Relaxed structures: P-3m1 La2O3(0001) on Fm-3m LiF(100)

3 cells of La2O3(0001) on 5 of LiF(100), with [11-20] along [001]; the film is strained by +1.1% and −2.7% in the plane and +1.3% along its normal. The learned potential PET-MAD placed the film on the substrate, for up to three pairs of terminations. DFT then relaxed up to 6 Å on each side of the interface, with the rest of the substrate held and the rest of the film rigid, and the same atoms of each slab alone.

The interface (45 F, 18 La, 45 Li and 27 O atoms), relaxed in r2SCAN+rVV10:
135
Lattice="2.8046 2.8046 0 -8.4139 5.6093 0 0 0 50.4" pbc="T T F"
F -1.398 1.402 7.689
F -4.202 4.207 7.689
F -1.398 4.207 7.689
F -7.007 7.011 7.689
F -4.202 7.011 7.689
Li -2.803 2.803 7.771
Li 0.001 2.803 7.771
Li -5.608 5.607 7.771
Li -2.803 5.607 7.771
Li -5.608 8.412 7.771
Li -1.398 1.404 9.705
F -2.802 2.804 9.715
F 0.003 2.804 9.715
Li -4.203 4.209 9.705
Li -1.398 4.209 9.705
F -8.411 5.609 9.715
F -5.607 5.609 9.715
F -2.802 5.609 9.715
Li -7.007 7.013 9.705
Li -4.203 7.013 9.705
Li 0 0 11.704
F -1.402 1.402 11.704
F 1.402 1.402 11.704
Li -2.805 2.805 11.704
Li 0 2.805 11.704
F -4.207 4.207 11.704
F -1.402 4.207 11.704
Li -5.609 5.609 11.704
Li -2.805 5.609 11.704
F -4.207 7.012 11.704
F 0 0 13.688
Li -1.402 1.402 13.688
Li 1.402 1.402 13.688
F -2.805 2.805 13.688
F 0 2.805 13.688
Li -4.207 4.207 13.688
Li -1.402 4.207 13.688
F -5.609 5.609 13.688
F -2.805 5.609 13.688
Li -4.207 7.012 13.688
Li 0 0 15.671
F -1.402 1.402 15.671
F 1.402 1.402 15.671
Li -2.805 2.805 15.671
Li 0 2.805 15.671
F -4.207 4.207 15.671
F -1.402 4.207 15.671
Li -5.609 5.609 15.671
Li -2.805 5.609 15.671
F -4.207 7.012 15.671
F 0 0 17.654
Li -1.402 1.402 17.654
Li 1.402 1.402 17.654
F -2.805 2.805 17.654
F 0 2.805 17.654
Li -4.207 4.207 17.654
Li -1.402 4.207 17.654
F -5.609 5.609 17.654
F -2.805 5.609 17.654
Li -4.207 7.012 17.654
Li -2.8 2.799 19.611
Li 0.027 2.776 19.647
F -4.217 4.218 19.619
F -1.384 4.189 19.613
Li -2.833 5.635 19.617
F -1.377 1.377 19.659
F 1.401 1.404 19.685
Li -5.633 5.63 19.679
F -4.231 7.036 19.662
Li -5.6 8.402 19.667
F -2.775 2.776 21.532
Li -1.391 4.194 21.535
F -2.827 5.632 21.535
Li -1.372 1.371 21.638
Li -4.243 4.242 21.569
F 0.035 2.769 21.713
F -5.625 5.624 21.702
F -0.015 0.014 21.829
Li -6.984 6.981 21.832
Li -4.25 7.052 21.782
Li -2.842 2.841 23.418
F -1.44 4.246 23.408
Li -2.764 5.567 23.371
F -4.136 4.137 23.513
Li -0.113 2.917 23.66
F -4.093 6.896 23.816
F -1.545 1.546 23.887
Li -5.428 5.426 23.99
F -7.008 7.005 24.009
Li -0.073 0.069 24.077
O -5.081 5.076 26.02
O -0.348 0.341 26.096
O -1.301 4.106 26.161
La -1.948 1.952 26.709
La -2.924 5.723 26.687
La -6.647 6.638 26.729
O 0.284 2.504 28.245
O -3.495 3.495 28.231
O -4.358 7.159 28.238
La -1.247 4.043 29.734
La -0.304 0.298 29.755
La -4.971 4.963 29.751
O -1.897 1.889 30.406
O -2.82 5.619 30.437
O -6.569 6.561 30.418
O -0.292 0.285 32.203
O -1.227 4.024 32.203
O -4.967 4.959 32.203
La -1.881 1.875 32.875
La -2.816 5.615 32.875
La -6.556 6.55 32.875
O 0.321 2.477 34.395
O -3.418 3.412 34.395
O -4.353 7.151 34.395
La -0.283 0.277 35.911
La -1.218 4.017 35.911
La -4.957 4.951 35.911
O -1.873 1.866 36.583
O -2.808 5.606 36.583
O -6.547 6.541 36.583
O -0.273 0.268 38.349
O -1.208 4.007 38.349
O -4.947 4.942 38.349
La -1.865 1.856 39.035
La -2.8 5.596 39.035
La -6.54 6.531 39.035
O 0.364 2.444 40.55
O -3.375 3.379 40.55
O -4.31 7.118 40.55
La -0.203 0.189 42.104
La -1.138 3.928 42.104
La -4.878 4.863 42.104
O -1.789 1.778 42.75
O -2.724 5.517 42.75
O -6.463 6.452 42.75

The strained slab of P-3m1 La2O3(0001) alone (18 La and 27 O atoms), relaxed in r2SCAN+rVV10:
45
Lattice="2.8046 2.8046 0 -8.4139 5.6093 0 0 0 30.24" pbc="T T F"
O -0.363 0.355 6.8
O -1.298 4.094 6.8
O -5.038 5.029 6.8
La -1.95 1.942 7.43
La -2.885 5.682 7.43
La -6.625 6.617 7.43
O 0.293 2.501 8.962
O -3.446 3.436 8.961
O -4.381 7.176 8.962
La -0.294 0.282 10.471
La -1.229 4.021 10.471
La -4.968 4.956 10.471
O -1.881 1.869 11.146
O -2.816 5.609 11.146
O -6.555 6.544 11.146
O -0.282 0.269 12.932
O -1.217 4.009 12.932
O -4.956 4.944 12.932
La -1.871 1.86 13.604
La -2.806 5.599 13.604
La -6.545 6.534 13.604
O 0.332 2.461 15.123
O -3.408 3.396 15.123
O -4.343 7.136 15.123
La -0.272 0.262 16.639
La -1.207 4.001 16.639
La -4.947 4.936 16.639
O -1.862 1.851 17.311
O -2.797 5.59 17.311
O -6.537 6.525 17.311
O -0.263 0.252 19.077
O -1.198 3.992 19.077
O -4.937 4.927 19.077
La -1.855 1.841 19.763
La -2.79 5.58 19.763
La -6.529 6.515 19.763
O 0.375 2.428 21.279
O -3.365 3.363 21.279
O -4.3 7.103 21.279
La -0.193 0.173 22.832
La -1.128 3.913 22.832
La -4.867 4.848 22.832
O -1.778 1.762 23.478
O -2.713 5.502 23.478
O -6.453 6.437 23.478
